Relaxed crystal structures

NaMoO3F (P21/m), relaxed in r2SCAN:
{"group": "P2_1/m", "cell": {"a": 6.498, "b": 3.676, "c": 7.225, "beta": 110.78}, "sites": [["Na", "2e", 0.099, 0.25, 0.2027], ["Mo", "2e", 0.3908, 0.25, 0.7807], ["O", "2e", 0.2043, 0.25, 0.5469], ["O", "2e", 0.5954, 0.25, 0.1311], ["O", "2e", 0.6383, 0.25, 0.7446], ["F", "2e", 0.133, 0.25, 0.8966]]}

Na2TiMo3O12 (R3), relaxed in r2SCAN:
{"group": "R3", "cell": {"a": 5.364, "c": 26.936}, "sites": [["Mo", "3a", 0, 0, 0.0098], ["Ti", "3a", 0, 0, 0.2632], ["Mo", "3a", 0, 0, 0.5104], ["Mo", "3a", 0, 0, 0.7605], ["Na", "3a", 0, 0, 0.6378], ["Na", "3a", 0, 0, 0.8909], ["O", "9b", 0.8822, 0.6647, 0.0414], ["O", "9b", 0.6765, 0.7742, 0.9587], ["O", "9b", 0.9026, 0.6735, 0.5412], ["O", "9b", 0.6629, 0.7778, 0.4583]]}

NaNbMoO6 (R3), relaxed in r2SCAN:
{"group": "R3", "cell": {"a": 5.427, "c": 27.099}, "sites": [["Mo", "3a", 0, 0, 0.0099], ["Nb", "3a", 0, 0, 0.2585], ["Mo", "3a", 0, 0, 0.5064], ["Nb", "3a", 0, 0, 0.7604], ["Na", "3a", 0, 0, 0.6354], ["Na", "3a", 0, 0, 0.8843], ["O", "9b", 0.8857, 0.6678, 0.0389], ["O", "9b", 0.6778, 0.7749, 0.9567], ["O", "9b", 0.8997, 0.6768, 0.5413], ["O", "9b", 0.6706, 0.7834, 0.4603]]}

NaNbMoO6 (Pc), relaxed in r2SCAN:
{"group": "Pc", "cell": {"a": 5.47, "b": 5.453, "c": 7.7, "beta": 89.09}, "sites": [["Mo", "2a", 0.04, 0.0012, 0.025], ["Nb", "2a", 0.5473, 0.5002, -0.0034], ["Na", "2a", 0.5486, -0.005, 0.2642], ["O", "2a", 0.0059, 0.9348, 0.2475], ["O", "2a", 0.4982, 0.5596, 0.2448], ["O", "2a", 0.2204, 0.2691, 0.0303], ["O", "2a", 0.7828, 0.7368, 0.9629], ["O", "2a", 0.2808, 0.7927, 0.9659], ["O", "2a", 0.725, 0.2077, 0.0235]]}

NaNbMoO6 (P1), relaxed in r2SCAN:
{"group": "P1", "cell": {"a": 5.475, "b": 5.412, "c": 7.832, "alpha": 90.35, "beta": 89.02, "gamma": 92.07}, "sites": [["Mo", "1a", 0.039, 0, 0.02], ["Mo", "1a", 0.5344, 0.4871, 0.5185], ["Nb", "1a", 0.5408, 0.4999, 0.0247], ["Nb", "1a", 0.0336, -0.0119, 0.5257], ["Na", "1a", 0.5445, -0.0021, 0.2757], ["Na", "1a", 0.5516, -0.0039, 0.7731], ["O", "1a", 0.0001, 0.9604, 0.2437], ["O", "1a", 0.01, 0.0592, 0.7536], ["O", "1a", 0.5174, 0.5653, 0.2532], ["O", "1a", 0.5079, 0.4551, 0.7432], ["O", "1a", 0.2181, 0.2868, 0.0211], ["O", "1a", 0.7823, 0.7456, 0.9656], ["O", "1a", 0.2864, 0.8018, 0.9801], ["O", "1a", 0.7167, 0.2166, 0.0261], ["O", "1a", 0.2435, 0.7378, 0.5253], ["O", "1a", 0.7813, 0.2944, 0.4753], ["O", "1a", 0.2953, 0.2409, 0.4663], ["O", "1a", 0.7164, 0.7959, 0.5223]]}

NaNbMoO6 (P1), relaxed in r2SCAN:
{"group": "P1", "cell": {"a": 5.587, "b": 5.526, "c": 7.519, "alpha": 90.26, "beta": 89.57, "gamma": 90.77}, "sites": [["Mo", "1a", 0.052, 0, 0.02], ["Mo", "1a", 0.5524, 0.481, 0.0175], ["Nb", "1a", 0.5064, 0.4852, 0.5236], ["Nb", "1a", 0.013, -0.0066, 0.5159], ["Na", "1a", 0.5199, -0.027, 0.2844], ["Na", "1a", 0.5395, -0.0145, 0.7592], ["O", "1a", -0.0447, 0.9354, 0.2513], ["O", "1a", -0.0209, 0.0377, 0.7799], ["O", "1a", 0.4981, 0.5458, 0.253], ["O", "1a", 0.4478, 0.4419, 0.781], ["O", "1a", 0.2072, 0.2694, 0.0579], ["O", "1a", 0.7827, 0.6879, 0.9756], ["O", "1a", 0.2964, 0.8036, 0.9976], ["O", "1a", 0.6951, 0.1995, 0.0359], ["O", "1a", 0.2552, 0.772, 0.5325], ["O", "1a", 0.6983, 0.2141, 0.5028], ["O", "1a", 0.2109, 0.2575, 0.4764], ["O", "1a", 0.7355, 0.7283, 0.5475]]}

NaNbMoO6 (P21), relaxed in r2SCAN:
{"group": "P2_1", "cell": {"a": 5.509, "b": 5.58, "c": 15.003, "beta": 89.98}, "sites": [["Na", "2a", 0.7382, 0.565, -0.001], ["Na", "2a", 0.7324, 0.5541, 0.2527], ["Nb", "2a", 0.7565, 0.048, 0.1296], ["Nb", "2a", 0.2414, 0.5484, 0.1263], ["Mo", "2a", 0.755, 0.0862, 0.3792], ["Mo", "2a", 0.243, 0.5886, 0.3789], ["O", "2a", 0.8182, 0.0007, 0.0007], ["O", "2a", 0.026, 0.2386, 0.1453], ["O", "2a", 0.4677, 0.7911, 0.1088], ["O", "2a", 0.5307, 0.2958, 0.113], ["O", "2a", 0.9597, 0.7291, 0.143], ["O", "2a", 0.6913, 1.005, 0.2612], ["O", "2a", 0.3101, 0.5258, 0.2605], ["O", "2a", 0.02, 0.2494, 0.363], ["O", "2a", 0.9673, 0.7403, 0.3655], ["O", "2a", 0.4488, 0.8172, 0.3959], ["O", "2a", 0.5468, 0.319, 0.3912], ["O", "2a", 0.7944, 0.9965, 0.4994]]}

Na4Nb4Mo5O27 (C2), relaxed in r2SCAN:
{"group": "I2", "cell": {"a": 5.493, "b": 5.599, "c": 67.288, "beta": 90.02}, "sites": [["Nb", "2a", 0, 0.0299, 0], ["Nb", "2b", 0.5, 0.53, 0], ["O", "4c", 0.2506, 0.2495, 0.9953], ["O", "4c", 0.2496, 0.7494, 0.9953], ["Na", "4c", 0.9924, 0.5493, 0.0293], ["Na", "4c", 0.5075, 0.0488, 0.0293], ["O", "4c", 0.0755, 0.9871, 0.0287], ["O", "4c", 0.4239, 0.4886, 0.0287], ["Nb", "4c", 0.006, 0.0356, 0.0572], ["Nb", "4c", 0.4932, 0.5347, 0.0571], ["O", "4c", 0.2881, 0.217, 0.061], ["O", "4c", 0.7152, 0.7854, 0.0533], ["O", "4c", 0.7855, 0.2851, 0.0528], ["O", "4c", 0.2131, 0.7175, 0.0613], ["Na", "4c", -0.0055, 0.5607, 0.0876], ["Na", "4c", 0.5055, 0.0559, 0.0873], ["O", "4c", 0.9368, 0.0067, 0.0862], ["O", "4c", 0.5672, 0.493, 0.0859], ["Mo", "4c", -0.0036, 0.0574, 0.1148], ["Nb", "4c", 0.5061, 0.5642, 0.1141], ["O", "4c", 0.2191, 0.2816, 0.1097], ["O", "4c", 0.2742, 0.7935, 0.1093], ["O", "4c", 0.7796, 0.7474, 0.1164], ["O", "4c", 0.7344, 0.2361, 0.1171], ["O", "4c", 0.0577, 1.0135, 0.1414], ["O", "4c", 0.4412, 0.5043, 0.1424], ["Mo", "4c", 0.0011, 0.0872, 0.1696], ["Mo", "4c", 0.4973, 0.5898, 0.1683], ["O", "4c", 0.2509, 0.2708, 0.1725], ["O", "4c", 0.2489, 0.7743, 0.1722], ["O", "4c", 0.7342, 0.7905, 0.1653], ["O", "4c", 0.7687, 0.2894, 0.1657], ["O", "4c", 0.9428, 1.0134, 0.196], ["O", "4c", 0.5564, 0.5115, 0.1959], ["Mo", "4c", 0.0044, 0.087, 0.2236], ["Mo", "4c", 0.4974, 0.5873, 0.2223], ["O", "4c", 0.2594, 0.2625, 0.2199], ["O", "4c", 0.2405, 0.7627, 0.2196], ["O", "4c", 0.7234, 0.797, 0.2261], ["O", "4c", 0.7769, 0.297, 0.2263], ["O", "4c", 0.0512, 1.0052, 0.2501]]}

NaVMoO6 (Pc), relaxed in r2SCAN:
{"group": "Pc", "cell": {"a": 5.259, "b": 5.172, "c": 8.061, "beta": 88.43}, "sites": [["Mo", "2a", 0.04, 0.0056, 0.024], ["V", "2a", 0.5493, 0.5054, 0.0268], ["Na", "2a", 0.5462, 0.0099, 0.27], ["O", "2a", 0.0158, 0.958, 0.2384], ["O", "2a", 0.5227, 0.5472, 0.2264], ["O", "2a", 0.2231, 0.2901, 0.0083], ["O", "2a", 0.7854, 0.714, 0.9658], ["O", "2a", 0.2932, 0.784, 0.9715], ["O", "2a", 0.7095, 0.2017, 0.0107]]}

Na2TiMo2O9 (P3c1), relaxed in r2SCAN:
{"group": "P3c1", "cell": {"a": 5.376, "c": 13.447}, "sites": [["Ti", "2a", 0, 0, 0.0245], ["Mo", "2b", "1/3", "2/3", 0.1831], ["Mo", "2c", "2/3", "1/3", 0.3541], ["Na", "2c", "2/3", "1/3", 0.1077], ["Na", "2b", "1/3", "2/3", 0.4439], ["O", "6d", 0.1077, 0.343, 0.0832], ["O", "6d", 0.766, 0.6598, 0.4164], ["O", "6d", 0.4492, -0.0012, 0.7494]]}
